Relaxed structures: amorphous SiO2/HfO2 with an oxide layer of 75% Sr and 25% Be

Each slab has the added oxide between SiO2 below and HfO2 above. Learned potentials melted, quenched and relaxed it. DFT then relaxed only its middle, for up to 12 steps.

A slab (Be2Hf24O104Si24Sr6), relaxed in r2SCAN:
160
Lattice="10.5 0 0 0 10.5 0 0 0 29" pbc="T T F"
O 4.413 2.258 5.412
O 3.94 5.146 5.462
O 2.058 3.404 5.6
O 4.41 7.723 5.716
O 5.436 10.142 5.803
O 2.868 0.084 5.872
Si 3.628 3.621 5.945
O 1.858 6.798 5.871
O 9.622 7.086 5.92
O 0.536 1.276 6.109
O 7.02 7.79 6.077
Si 4.308 0.776 6.16
Si 3.434 6.524 6.197
O 0.703 9.109 6.29
O 10.113 3.799 6.441
Si 5.616 8.594 6.367
Si 0.883 2.815 6.529
Si 0.564 7.515 6.548
O 7.891 5.193 6.55
Si 1.424 10.497 6.609
Si 8.194 6.815 6.671
Si 8.693 3.921 7.214
O 8.135 2.381 7.262
O 3.928 3.719 7.534
O 4.317 1.161 7.752
O 3.536 6.479 7.807
O 1.507 2.741 8.046
O 5.439 8.671 7.983
O 0.491 7.145 8.144
O 1.609 0.13 8.231
O 6.822 0.281 8.28
O 8.406 7.182 8.252
Si 7.302 1.797 8.546
Si 4.563 2.6 8.489
O 6.127 2.892 8.587
O 8.848 4.271 8.775
Si 1.221 1.483 9.033
Si 6.03 9.64 9.134
Si 9.74 7.282 9.19
O 10.134 1.596 9.284
Si 4.007 6.345 9.323
O 5.556 6.432 9.558
O 4.075 2.754 10.036
O 7.842 1.848 10.081
O 6.741 8.555 10.146
O 9.715 8.591 10.142
O 5.024 10.476 10.086
O 9.912 6.04 10.232
Si 8.832 4.837 10.268
O 1.829 1.613 10.478
O 3.006 6.047 10.453
Si 9.351 2.049 10.632
O 7.369 5.364 10.695
Si 6.711 7.006 10.852
O 9.435 3.616 11.149
Si 3.046 2.281 11.271
Si 4.976 0.064 11.732
O 9.971 1.207 11.821
O 8.076 7.367 11.839
Si 9.382 8.357 11.762
Sr 5.31 4.235 11.926
O 5.575 6.699 12.04
O 3.635 0.978 12.058
O 2.84 3.532 12.202
O 4.577 9.075 12.19
O 6.228 0.833 12.33
Sr 1.717 5.856 12.646
O 0.175 7.841 12.555
O 8.815 9.634 12.609
Si 4.855 7.733 13.132
Si 9.435 0.512 13.214
O 3.348 7.347 13.529
Sr 2.172 9.526 13.492
O 8.477 1.627 13.876
O 5.987 3.154 14.009
O 0.222 0.309 14.162
Hf 6.474 1.146 14.348
O 5.962 7.923 14.255
O 4.927 10.368 14.561
Sr 8.546 7.53 14.67
O 4.483 5.085 14.969
O 7.449 9.985 15.034
Sr 0.13 2.546 15.117
Si 5.924 4.374 15.072
O 7.297 5.24 15.085
Be 5.988 9.216 15.116
O 0.692 6.24 15.152
Be 1.657 7.342 15.691
O 1.706 8.92 15.954
O 6.187 1.315 16.573
O 5.877 3.838 16.644
O 1.855 1.295 16.656
O 9.402 3.94 16.738
O 2.139 4.025 16.694
O 5.955 9.034 16.741
Sr 3.922 10.431 16.688
O 9.369 1.171 16.827
O 2.47 6.616 16.827
O 9.292 9.097 16.781
O 9.16 6.473 16.895
Hf 3.988 5.168 17.035
Hf 0.502 5.239 17.075
O 5.794 6.301 17.107
Hf 0.465 10.293 17.076
Hf 7.603 10.294 17.132
Hf 7.59 5.147 17.227
Hf 5.788 2.411 18.308
Hf 2.249 2.521 18.301
Hf 9.324 2.511 18.398
O 4.053 3.639 18.352
Hf 5.754 7.806 18.395
Hf 9.275 7.787 18.43
Hf 2.368 7.762 18.51
O 0.648 8.905 18.536
O 3.968 8.853 18.469
O 0.542 3.63 18.601
O 7.546 3.611 18.556
O 7.558 8.895 18.663
O 0.528 1.057 18.831
O 7.535 1.088 18.81
O 4.075 1.213 18.76
O 0.547 6.36 18.774
O 3.951 6.314 18.867
O 7.618 6.373 18.888
O 2.295 2.246 20.497
O 5.797 2.244 20.494
O 9.297 2.244 20.495
O 2.296 7.497 20.504
O 5.795 7.495 20.499
O 9.3 7.494 20.502
O 2.298 4.971 20.697
O 5.797 4.97 20.695
O 9.3 4.969 20.694
O 2.298 10.219 20.694
O 5.798 10.218 20.691
O 9.302 10.217 20.694
Hf 0.549 0.833 20.981
Hf 4.048 0.833 20.979
Hf 7.551 0.832 20.979
Hf 0.548 6.085 20.988
Hf 4.048 6.085 20.987
Hf 7.549 6.083 20.985
Hf 2.297 3.497 22.083
Hf 5.797 3.495 22.08
Hf 9.298 3.495 22.081
Hf 2.298 8.75 22.087
Hf 5.799 8.748 22.083
Hf 9.3 8.747 22.085
O 7.548 2.203 22.448
O 0.545 2.201 22.453
O 4.05 2.203 22.45
O 0.548 4.642 22.51
O 4.047 4.643 22.51
O 7.548 4.643 22.508
O 0.546 7.452 22.463
O 4.053 7.454 22.459
O 7.546 7.455 22.454
O 0.55 9.894 22.51
O 4.048 9.896 22.507
O 7.55 9.895 22.506

A slab (Be2Hf24O104Si24Sr6), relaxed in r2SCAN:
160
Lattice="10.5 0 0 0 10.5 0 0 0 29" pbc="T T F"
O 0.461 9.756 5.328
O 0.655 1.933 5.433
O 9.621 7.134 5.523
O 3.019 0.403 5.76
O 9.746 4.379 5.827
Si 1.363 0.512 5.937
Si 9.87 8.713 6.021
O 8.379 9.39 6.011
Si 10.28 2.947 6.418
O 5.738 10.232 6.44
Si 9.252 5.818 6.471
Si 4.124 10.233 6.818
O 7.651 5.815 6.876
O 3.642 8.702 6.878
O 8.962 2.128 6.956
O 4.944 6.432 6.954
Si 7.14 9.61 7.068
O 2.16 6.698 7.417
O 0.056 8.493 7.474
O 1.25 0.537 7.553
Si 3.674 7.267 7.589
O 0.745 3.134 7.733
Si 6.43 6.566 7.669
O 6.796 8.162 7.732
O 10.139 5.967 7.827
Si 0.728 7.141 8.069
O 7.773 0.113 8.182
O 4.055 0.388 8.311
Si 8.644 1.46 8.408
Si 0.999 1.764 8.59
O 6.143 5.999 9.19
O 3.961 7.389 9.184
O 10.055 1.418 9.287
O 7.662 2.415 9.289
O 2.293 2.036 9.49
Si 3.791 1.339 9.602
O 4.99 2.431 9.678
O 0.919 7.357 9.658
Si 4.883 6.399 10.132
Si 6.462 2.543 10.387
O 3.766 5.439 10.8
O 3.68 0.649 11.043
O 6.619 3.986 11.115
O 2.436 8.923 11.141
Si 1.193 7.905 11.166
O 5.772 6.816 11.39
O 6.544 1.396 11.531
O 7.661 8.631 11.623
O 5.099 9.194 11.623
Sr 0.17 3.475 11.739
O 10.334 8.568 11.746
Si 3.607 9.742 11.921
O 1.687 6.629 12.095
Si 6.215 8.162 12.123
O 8.916 5.18 12.172
Si 2.98 5.556 12.249
O 8.842 0.337 12.283
Si 7.567 4.389 12.397
Si 8.971 9.203 12.454
O 2.358 4.152 12.567
Si 7.594 1.267 12.821
O 1.051 1.817 12.943
O 8.076 2.876 12.945
Sr 3.579 2.033 13.221
O 4.004 6.134 13.411
O 6.608 5.083 13.548
O 3.413 9.994 13.46
O 6.06 7.714 13.706
O 8.81 8.627 13.916
Si 5.504 6.166 14.134
Sr 10.108 6.542 14.056
O 6.966 0.8 14.188
Si 0.709 1.923 14.508
O 10.452 0.538 14.884
O 4.738 3.417 14.9
O 0.821 8.371 14.856
O 10.331 3.219 14.98
O 2.171 2.081 15.245
Sr 3.137 8.324 15.396
Sr 7.489 3.296 15.514
O 5.391 6.244 15.719
Sr 7.267 9.149 15.659
Si 0.321 9.661 15.674
O 1.792 5.067 15.943
O 9.309 5.364 15.96
Hf 3.245 3.571 16.05
Be 0.149 4.399 16.056
O 1.693 9.96 16.521
O 9.531 9.564 16.69
O 7.759 2.062 17.541
O 3.451 2.215 17.592
O 7.163 4.623 17.624
O 0.247 4.318 17.706
O 3.832 4.693 17.703
O 3.602 7.232 17.696
O 7.298 7.212 17.693
O 0.286 6.958 17.81
O 0.298 1.453 17.937
Hf 8.976 5.687 17.947
Hf 5.559 5.866 17.926
O 6.998 10.075 18.035
Hf 8.916 0.515 18.095
Hf 2.287 0.571 18.053
Hf 1.959 5.729 18.05
O 4.115 10.119 18.073
Be 5.54 0.115 18.841
Hf 7.254 3.1 19.223
Hf 0.257 2.997 19.294
Hf 3.83 3.179 19.349
Hf 7.264 8.441 19.341
Hf 3.781 8.457 19.326
O 1.875 9.457 19.273
O 8.983 4.205 19.423
Hf 0.248 8.209 19.378
O 9.138 9.467 19.422
O 2.024 4.233 19.459
O 5.543 4.265 19.453
O 5.532 1.627 19.589
O 5.491 6.948 19.636
O 9.002 6.931 19.74
O 2.104 1.71 19.796
O 8.976 1.688 19.801
O 2.013 6.938 19.781
O 5.539 9.415 19.896
O 0.272 2.806 21.423
O 3.769 2.808 21.42
O 7.271 2.809 21.42
O 0.275 8.059 21.416
O 3.772 8.058 21.418
O 7.275 8.059 21.417
O 0.271 0.279 21.616
O 3.771 0.281 21.613
O 7.274 0.283 21.614
O 0.269 5.531 21.617
O 3.772 5.531 21.616
O 7.27 5.531 21.615
Hf 2.021 1.395 21.904
Hf 5.522 1.395 21.902
Hf 9.023 1.396 21.906
Hf 2.021 6.645 21.9
Hf 5.521 6.646 21.901
Hf 9.019 6.645 21.903
Hf 0.27 4.059 23.006
Hf 3.771 4.058 23.005
Hf 7.269 4.059 23.005
Hf 0.271 9.306 23.004
Hf 3.771 9.309 23.002
Hf 7.272 9.309 23.002
O 2.021 2.763 23.377
O 5.521 2.762 23.375
O 9.023 2.764 23.377
O 2.021 5.204 23.428
O 5.521 5.205 23.429
O 9.018 5.204 23.431
O 2.021 8.013 23.372
O 5.524 8.014 23.373
O 9.022 8.014 23.374
O 2.022 10.454 23.43
O 5.521 10.455 23.427
O 9.021 10.455 23.432

A slab (Be2Hf24O104Si24Sr6), relaxed in r2SCAN:
160
Lattice="10.5 0 0 0 10.5 0 0 0 29" pbc="T T F"
O 3.448 8.718 5.322
O 0.634 7.739 5.476
O 6.03 9.548 5.452
O 8.596 8.468 5.81
O 4.009 0.845 5.918
Si 2.166 7.961 6.048
Si 4.506 9.771 6.033
O 7.993 0.663 6.083
O 9.42 3.087 6.202
Si 7.485 9.611 6.224
O 9.349 5.873 6.293
O 2.666 6.396 6.274
O 3.148 3.468 6.385
Si 9.773 7.464 6.366
O 10.472 0.589 6.468
Si 9.185 1.55 6.761
Si 3.411 1.947 6.981
Si 9.834 4.478 7.007
Si 2.521 4.906 6.982
O 0.948 4.583 7.156
O 1.863 9.152 7.162
Si 1.078 0.036 7.523
O 2.069 1.305 7.639
O 4.611 9.432 7.631
O 7.209 9.273 7.787
O 10.144 7.732 7.943
O 4.399 2.02 8.278
O 3.348 5.159 8.339
O 8.902 1.745 8.361
O 9.188 4.302 8.495
Si 5.838 8.989 8.585
O 0.243 10.16 8.863
O 5.655 7.423 8.974
Si 8.479 3.011 9.235
Si 9.965 8.645 9.276
O 6.817 2.98 9.378
Si 5.171 2.682 9.568
O 8.403 8.136 9.674
Si 3.005 4.859 9.911
O 5.909 9.894 9.949
O 1.475 4.133 9.975
Si 7.062 7.235 10.06
O 4.292 3.874 10.204
O 7.426 5.673 10.4
O 9.503 2.843 10.499
O 0.267 8.268 10.628
O 4.917 1.61 10.752
O 3.056 6.082 10.864
Si 0.223 3.853 10.998
Si 5.632 0.269 11.332
O 9.754 5.085 11.509
O 6.647 7.852 11.506
Sr 3.203 8.118 11.748
Si 8.145 5.078 11.776
O 6.977 0.921 12.092
O 7.49 3.65 12.233
O 0.944 3.231 12.292
Si 0.139 8.547 12.27
O 4.514 10.118 12.264
Sr 2.544 1.296 12.41
O 9.036 8.604 12.635
O 1.164 9.744 12.588
Si 7.63 7.778 12.839
O 7.875 6.135 12.977
O 0.747 7.215 12.97
Si 7.152 2.257 13.06
Be 0.736 3.816 13.692
O 5.747 2.443 13.832
O 3.165 7.106 13.976
O 6.737 8.202 14.048
O 8.289 2.057 14.2
O 1.387 5.073 14.313
Si 1.618 6.682 14.254
O 3.293 1.854 14.617
O 0.294 2.751 14.705
Sr 5.37 6.153 14.738
Si 4.802 2.146 15.156
Si 9.409 2.298 15.396
Sr 3.203 9.307 15.45
O 1.196 7.478 15.627
Sr 7.494 9.586 15.775
O 4.794 3.629 15.937
O 5.239 0.805 16.005
O 9.504 0.846 16.134
Sr 2.222 3.545 16.06
O 8.89 7.445 16.057
O 4.961 7.892 16.097
O 9.083 3.414 16.541
Be 8.13 6.473 16.906
Hf 0.008 7.57 17.309
O 6.73 6.209 17.548
O 1.162 5.497 17.635
O 1.188 9.457 17.561
O 3.602 2.258 17.829
O 3.984 5.745 17.81
O 3.786 9.401 17.843
O 0.8 2.344 17.862
O 6.219 2.326 17.931
O 6.369 9.412 17.946
Hf 10.277 0.392 17.977
O 9.189 5.975 17.97
Hf 4.988 7.625 18.019
O 9.201 9.163 17.952
Hf 4.841 3.921 18.127
Hf 4.944 0.577 18.176
Hf 10.155 4.156 18.152
O 8.669 0.803 19.179
Hf 2.344 5.84 19.307
Hf 2.316 9.27 19.329
Hf 2.225 2.254 19.408
O 8.625 3.982 19.434
Hf 7.713 9.284 19.435
Hf 7.419 2.352 19.469
Hf 7.637 5.976 19.464
O 0.941 7.538 19.471
O 3.451 7.56 19.515
O 3.413 0.571 19.648
O 3.353 4.009 19.557
O 0.862 0.503 19.784
O 6.086 4.172 19.775
O 6.146 7.527 19.802
O 6.148 0.61 19.882
O 0.839 4.079 19.851
O 8.632 7.589 19.909
O 1.976 2.333 21.489
O 7.226 2.322 21.49
O 1.979 5.821 21.484
O 7.228 5.825 21.487
O 1.978 9.324 21.488
O 7.229 9.319 21.489
O 4.701 2.322 21.683
O 9.949 2.327 21.68
O 4.703 5.822 21.68
O 9.952 5.825 21.677
O 4.703 9.321 21.68
O 9.954 9.327 21.683
Hf 0.567 0.578 21.973
Hf 5.817 0.571 21.974
Hf 0.57 4.076 21.97
Hf 5.818 4.073 21.973
Hf 0.57 7.573 21.968
Hf 5.821 7.571 21.973
Hf 3.233 2.324 23.071
Hf 8.483 2.324 23.073
Hf 3.234 5.821 23.069
Hf 8.486 5.822 23.07
Hf 3.234 9.321 23.07
Hf 8.484 9.322 23.072
O 1.94 0.579 23.442
O 7.19 0.573 23.443
O 1.941 4.079 23.446
O 7.192 4.076 23.443
O 1.942 7.573 23.44
O 7.193 7.574 23.447
O 4.38 0.57 23.496
O 9.631 0.575 23.498
O 4.383 4.072 23.497
O 9.634 4.074 23.496
O 4.383 7.571 23.497
O 9.634 7.572 23.493

A slab (Be2Hf24O104Si24Sr6), relaxed in r2SCAN:
160
Lattice="10.5 0 0 0 10.5 0 0 0 29" pbc="T T F"
O 6.463 9.793 5.499
O 0.962 0.732 5.553
O 8.982 10.395 5.56
O 8.366 7.775 5.737
O 3.79 0.089 5.781
O 9.45 2.54 5.801
O 7.145 3.904 5.88
O 9.337 5.275 6.11
Si 7.912 9.303 6.078
Si 9.97 1.032 6.16
O 4.889 5.607 6.183
O 4.597 8.189 6.227
Si 5.062 9.721 6.337
Si 2.286 0.317 6.417
O 4.737 3.018 6.423
Si 8.681 3.822 6.448
Si 5.747 4.28 6.615
Si 9.066 6.73 6.792
Si 4.341 6.861 7.088
O 0.046 7.358 7.122
O 1.889 9.407 7.128
O 2.49 1.681 7.29
O 2.732 6.909 7.433
Si 3.699 2.698 7.613
Si 1.471 7.931 7.686
O 7.829 9.237 7.712
O 9.979 0.842 7.776
O 5.452 10.163 7.876
O 8.748 3.639 8.068
O 8.011 6.479 8.051
O 3.157 4.156 8.153
O 6.177 4.528 8.166
O 5.326 6.929 8.398
O 4.516 2.015 8.832
O 0.675 4.201 8.792
Si 6.609 5.971 8.772
Si 6.807 9.943 8.766
O 7.698 0.747 9.193
Si 9.331 0.805 9.255
Si 9.749 3.677 9.323
O 1.174 8.192 9.285
Si 2.186 4.2 9.494
O 9.762 2.194 9.998
O 9.317 7.439 10.133
O 6.222 9.312 10.139
O 9.934 10.064 10.092
O 2.613 2.794 10.335
O 6.984 6.062 10.321
Si 4.144 2.194 10.388
O 9.248 4.737 10.423
Si 0.018 8.532 10.398
O 2.383 5.408 10.503
Si 8.563 6.16 10.715
O 4.434 0.741 11.088
O 5.085 3.25 11.224
Si 5.621 10.132 11.415
O 6.922 0.398 12.025
Be 2.269 5.643 11.997
O 0.341 8.528 11.95
O 8.539 6.233 12.332
O 4.956 9.216 12.541
Si 5.408 3.621 12.768
O 2.457 6.972 12.786
O 1.589 4.557 12.946
O 6.177 5.038 12.901
Sr 0.261 0.208 13.067
Si 7.317 6.069 13.409
Si 7.205 1.05 13.482
O 2.145 1.858 13.529
O 6.247 2.439 13.507
Be 5.394 8.114 13.493
O 4.024 3.785 13.6
O 6.788 7.551 13.7
O 8.72 1.344 13.841
Si 2.387 3.425 13.776
Sr 0.025 6.548 13.766
Si 2.796 7.795 14.109
Sr 4.09 0.504 14.355
O 2.276 9.358 14.363
O 4.351 7.662 14.512
O 6.537 0.195 14.702
O 8.116 5.51 14.681
O 10.023 8.827 15.074
O 2.237 3.682 15.393
O 1.919 7.139 15.359
Sr 7.663 8.805 15.909
Sr 4.007 5.568 16.091
Hf 1.071 8.913 16.121
Sr 7.648 1.91 16.278
Hf 7.718 5.375 16.668
O 1.051 0.518 16.771
O 3.736 1.058 16.832
O 6.123 3.97 16.784
Hf 2.189 2.361 16.917
O 8.974 3.814 16.91
O 6.26 6.856 16.886
O 8.961 6.928 17.051
O 9.01 0.229 17.691
O 3.894 7.34 17.811
O 3.587 3.796 17.867
O 0.833 7.901 17.894
O 6.099 0.212 18.072
O 0.855 3.599 18.069
Hf 5.787 7.343 18.745
Hf 0.584 0.374 18.776
Hf 4.09 0.44 18.759
Hf 5.898 3.755 18.751
O 7.535 5.096 18.757
O 7.534 2.416 18.904
Hf 9.294 3.753 18.858
Hf 9.449 7.427 18.866
O 7.556 8.483 18.915
O 2.322 9.737 18.908
O 2.262 1.719 18.968
Hf 7.739 0.21 19.134
Hf 2.61 7.717 19.166
Hf 2.346 3.969 19.378
O 2.08 5.844 19.508
O 10.086 1.958 19.61
O 4.88 2.143 19.599
O 5.115 5.565 19.552
O 9.968 5.603 19.564
O 4.74 8.98 19.57
O 10.084 9.269 19.628
O 3.511 0.358 21.191
O 8.764 0.364 21.177
O 3.512 3.848 21.198
O 8.764 3.86 21.177
O 3.514 7.346 21.191
O 8.766 7.358 21.174
O 0.789 0.36 21.387
O 6.035 0.36 21.375
O 0.79 3.858 21.39
O 6.037 3.858 21.38
O 0.792 7.361 21.381
O 6.038 7.356 21.371
Hf 4.917 2.108 21.677
Hf 10.173 2.11 21.669
Hf 4.919 5.606 21.676
Hf 10.175 5.61 21.665
Hf 4.921 9.106 21.668
Hf 10.176 9.11 21.666
Hf 2.257 0.356 22.778
Hf 7.505 0.361 22.76
Hf 2.255 3.855 22.782
Hf 7.508 3.86 22.762
Hf 2.256 7.355 22.776
Hf 7.508 7.359 22.757
O 8.795 2.114 23.134
O 8.796 5.614 23.129
O 3.548 9.101 23.139
O 8.795 9.111 23.127
O 1.104 2.107 23.206
O 3.548 2.1 23.155
O 6.356 2.11 23.196
O 1.104 5.61 23.202
O 3.547 5.605 23.15
O 6.357 5.613 23.196
O 1.105 9.108 23.203
O 6.357 9.11 23.189

A slab (Be2Hf24O104Si24Sr6), relaxed in r2SCAN:
160
Lattice="10.5 0 0 0 10.5 0 0 0 29" pbc="T T F"
O 3.967 4.629 5.291
O 3.258 1.998 5.526
O 1.226 3.705 5.582
O 4.621 7.228 5.624
Si 2.859 3.557 5.886
O 6.643 5.344 5.954
Si 5.016 5.669 6.038
O 9.304 4.615 6.334
O 6.356 9.007 6.288
O 3.869 9.921 6.343
O 9.648 1.973 6.354
O 8.404 7.239 6.392
O 8.76 9.915 6.515
Si 10.417 3.417 6.564
Si 4.815 8.59 6.558
Si 8.084 5.656 6.719
Si 3.644 0.997 6.773
Si 7.81 8.662 6.92
Si 8.967 0.831 7.303
O 5.014 1.647 7.361
O 2.965 3.715 7.497
O 4.716 5.544 7.616
O 2.458 1.23 7.915
O 7.546 1.38 7.861
O 0.539 3.223 8.083
O 4.599 8.04 8.087
O 8.011 5.58 8.347
O 2.336 6.853 8.271
Si 2.073 2.758 8.449
Si 6.07 1.26 8.508
Si 3.93 6.607 8.513
O 9.85 0.458 8.597
O 7.625 8.585 8.553
O 5.637 10.237 8.877
O 10.43 6.488 9.071
O 0.984 8.976 9.163
Si 1.217 7.409 9.343
Si 9.037 5.836 9.575
Si 6.623 9.24 9.673
Si 0.144 10.224 9.814
O 6.292 2.058 9.923
O 2.461 2.878 9.997
O 4.151 6.233 10.079
O 1.337 0.643 10.318
O 5.98 8.016 10.426
O 9.368 4.484 10.465
O 7.095 10.257 10.834
O 8.572 6.659 10.927
O 1.615 7.124 10.898
O 9.764 9.881 11.134
Si 2.031 1.746 11.211
Si 4.907 7.16 11.206
Si 6.878 1.324 11.288
Sr 1.748 4.703 11.425
O 3.401 1.166 11.833
Si 9.056 5.366 11.884
O 3.795 8.119 11.906
O 8.353 1.46 12.012
O 1.111 2.552 12.196
O 5.651 6.27 12.27
O 5.843 1.774 12.422
Si 2.286 7.527 12.367
Si 9.081 0.01 12.511
O 7.794 4.851 12.755
O 10.341 5.307 12.789
Si 4.307 2.038 12.926
O 3.79 3.571 12.905
O 2.651 6.132 13.124
O 8.053 9.464 13.204
O 1.583 8.559 13.286
Si 6.69 5.852 13.435
O 10.066 0.491 13.696
Sr 10.122 3.061 13.947
O 7.444 7.1 14.143
Sr 3.727 9.56 14.068
O 4.146 1.328 14.33
O 5.818 4.963 14.417
Hf 3.514 4.816 14.553
Si 7.559 8.719 14.599
O 6.091 9.212 15.054
O 1.757 4.531 15.52
Hf 0.291 0.056 15.61
O 4.14 6.432 15.675
O 8.751 8.906 15.73
O 0.774 1.953 15.756
O 1.913 9.573 15.767
Sr 1.531 7.134 15.957
O 4.336 3.779 16.095
Sr 5.047 1.567 16.499
O 7.506 4.196 16.528
Hf 5.652 5.174 16.506
Be 8.228 5.49 17.041
Hf 1.52 3.293 17.215
Sr 5.038 8.43 17.22
O 7.17 6.612 17.332
O 9.99 10.473 17.439
O 2.931 2.071 17.726
O 9.581 5.195 17.673
O 7.124 1.635 17.758
O 2.875 7.673 18.01
O 0.162 7.761 18.012
Hf 8.815 8.852 18.008
O 10.322 2.603 18.106
Hf 8.365 3.15 18.224
O 4.945 5.381 18.387
O 6.912 9.199 18.378
O 4.726 10.473 18.357
O 1.704 5.014 18.589
Be 1.637 8.456 18.754
Hf 10.449 6.161 19.25
O 1.651 9.997 19.161
O 7.503 4.513 19.327
Hf 3.3 6.238 19.309
Hf 6.707 0.517 19.364
Hf 10.44 0.83 19.355
Hf 3.265 0.911 19.378
Hf 6.744 6.28 19.416
O 8.879 9.998 19.622
O 8.617 7.179 19.687
O 5.098 1.832 19.942
O 8.537 1.985 19.888
O 5.027 7.326 19.911
O 1.553 2.001 19.962
O 1.546 7.295 19.97
O 3.317 0.815 21.529
O 6.814 0.817 21.527
O 10.313 0.815 21.524
O 3.317 6.065 21.527
O 6.81 6.066 21.529
O 10.315 6.064 21.525
O 3.318 3.342 21.72
O 6.812 3.343 21.722
O 10.317 3.34 21.72
O 3.318 8.592 21.721
O 6.813 8.594 21.719
O 10.315 8.592 21.72
Hf 1.567 2.226 22.008
Hf 5.065 2.225 22.012
Hf 8.564 2.226 22.009
Hf 1.565 7.477 22.006
Hf 5.066 7.475 22.01
Hf 8.564 7.477 22.009
Hf 3.317 4.812 23.111
Hf 6.814 4.811 23.113
Hf 10.317 4.812 23.108
Hf 3.318 10.061 23.112
Hf 6.816 10.062 23.111
Hf 10.316 10.065 23.109
O 1.562 0.857 23.482
O 5.069 0.856 23.487
O 8.568 0.856 23.484
O 1.568 3.664 23.535
O 5.064 3.661 23.543
O 8.565 3.662 23.535
O 1.563 6.106 23.478
O 5.065 6.105 23.485
O 8.567 6.103 23.479
O 1.568 8.916 23.533
O 5.066 8.913 23.538
O 8.565 8.914 23.535

A slab (Be2Hf24O104Si24Sr6), relaxed in r2SCAN:
160
Lattice="10.5 0 0 0 10.5 0 0 0 29" pbc="T T F"
O 2.502 4.258 5.187
O 5.231 5.897 5.409
O 10.445 3.09 5.605
Si 3.899 4.96 5.836
O 7.493 2.953 6.031
O 7.966 6.501 6.066
Si 1.437 3.488 6.2
O 4.702 3.563 6.164
Si 9.06 3.06 6.546
Si 6.396 6.218 6.553
O 0.376 6.528 6.579
O 3.147 6.063 6.809
O 2.119 2.193 6.864
Si 6.14 3.351 6.913
Si 9.309 6.097 6.949
O 9.16 4.525 7.19
O 5.918 7.503 7.409
O 6.425 4.864 7.49
Si 1.668 5.991 7.499
O 9.197 1.808 7.579
O 1.319 4.409 7.56
O 5.834 2.175 7.983
O 5.696 10.062 8.147
O 3.481 0.656 8.229
Si 2.323 1.757 8.416
O 9.209 6.753 8.397
Si 5.029 0.92 8.647
Si 6.169 8.598 8.568
O 7.749 8.847 8.759
O 0.892 1.212 8.938
O 1.892 6.64 8.979
Si 9.854 1.72 9.061
Si 8.689 7.786 9.493
O 2.927 2.689 9.623
O 5.098 8.08 9.703
O 9.984 3.14 9.895
O 9.15 0.617 10.004
O 5.006 1.165 10.246
O 3.853 5.153 10.258
O 9.856 8.554 10.292
Si 2.43 5.934 10.359
O 7.597 7.16 10.491
Si 3.811 2.079 10.879
O 6.451 4.843 10.912
O 3.319 9.584 10.931
O 1.193 5.046 10.989
Si 9.77 10.015 11.035
Si 10.263 4.178 11.121
O 9.102 5.292 11.078
Si 4.224 8.253 11.051
O 2.921 7.177 11.32
Si 4.921 4.694 11.421
Si 7.628 5.833 11.409
O 0.778 10.34 11.46
O 4.585 3.17 11.737
O 2.842 1.345 11.93
Si 2.305 10.313 11.972
O 5.302 8.263 12.242
O 8.817 9.946 12.317
O 10.072 3.512 12.577
O 4.813 5.477 12.807
Be 6.684 7.836 12.804
O 7.384 6.425 12.879
O 2.396 9.667 13.422
Sr 1.405 7.193 13.537
O 7.224 8.738 13.945
Si 8.649 9.553 13.915
O 2.6 4.754 14.017
Si 9.759 3.681 14.2
Si 3.982 5.566 14.206
O 3.668 7.188 14.391
O 9.906 8.662 14.395
Sr 4.797 9.492 14.387
O 8.259 3.366 14.725
O 8.5 0.415 14.783
O 10.27 5.139 14.785
O 0.332 2.688 14.901
Sr 1.33 0.47 15.34
Sr 7.134 6.325 15.41
O 5.624 2.093 15.53
O 4.889 5.333 15.539
O 2.939 2.667 15.744
Hf 1.568 4.114 15.794
Hf 7.538 1.779 15.925
O 1.972 6.022 16.124
O 3.797 0.243 16.151
Si 4.183 1.784 16.286
O 5.582 8.077 16.348
Sr 10.414 7.334 16.402
Hf 3.613 7.19 16.546
O 2.101 8.597 16.452
O 7.039 0.344 17.25
O 1.042 0.545 17.743
O 7.915 2.744 17.733
O 4.344 2.237 17.831
O 0.55 3.216 17.775
O 7.871 5.534 17.757
Sr 5.618 4.276 17.94
Hf 6.119 9.236 18.008
O 0.265 5.755 18.123
O 3.793 5.942 18.112
O 7.913 8.303 18.144
O 4.038 8.585 18.274
Hf 2.056 9.409 18.34
O 0.202 8.558 18.444
Hf 9.381 4.263 18.457
Be 9.191 9.136 18.975
O 9.031 0.147 19.322
Hf 0.833 1.814 19.305
O 5.795 0.271 19.444
Hf 7.573 1.44 19.414
Hf 7.591 6.702 19.578
O 2.595 0.283 19.709
Hf 4.2 1.541 19.708
Hf 0.346 6.906 19.696
Hf 4.287 7.025 19.671
O 5.866 5.728 19.757
O 9.435 2.768 19.935
O 2.415 2.829 20.046
O 2.256 7.793 19.989
O 5.981 8.194 19.962
O 5.89 2.779 20.068
O 9.223 5.505 20.057
O 9.224 8.068 20.196
O 0.607 1.639 21.74
O 4.104 1.639 21.741
O 7.606 1.641 21.739
O 0.608 6.889 21.742
O 4.105 6.889 21.743
O 7.609 6.89 21.742
O 0.612 4.167 21.937
O 4.111 4.166 21.936
O 7.612 4.168 21.934
O 0.611 9.415 21.936
O 4.11 9.415 21.936
O 7.611 9.416 21.933
Hf 2.361 3.051 22.226
Hf 5.861 3.052 22.224
Hf 9.361 3.053 22.224
Hf 2.36 8.302 22.228
Hf 5.86 8.303 22.225
Hf 9.36 8.303 22.226
Hf 0.611 0.388 23.324
Hf 4.111 0.388 23.325
Hf 7.611 0.389 23.323
Hf 0.613 5.638 23.327
Hf 4.113 5.636 23.327
Hf 7.612 5.637 23.326
O 2.357 1.681 23.699
O 5.858 1.682 23.695
O 9.358 1.682 23.696
O 9.362 4.491 23.75
O 2.358 6.931 23.702
O 5.858 6.932 23.698
O 9.36 6.932 23.7
O 5.862 9.741 23.749
O 9.361 9.74 23.75
O 2.363 4.489 23.751
O 5.863 4.491 23.75
O 2.361 9.74 23.75
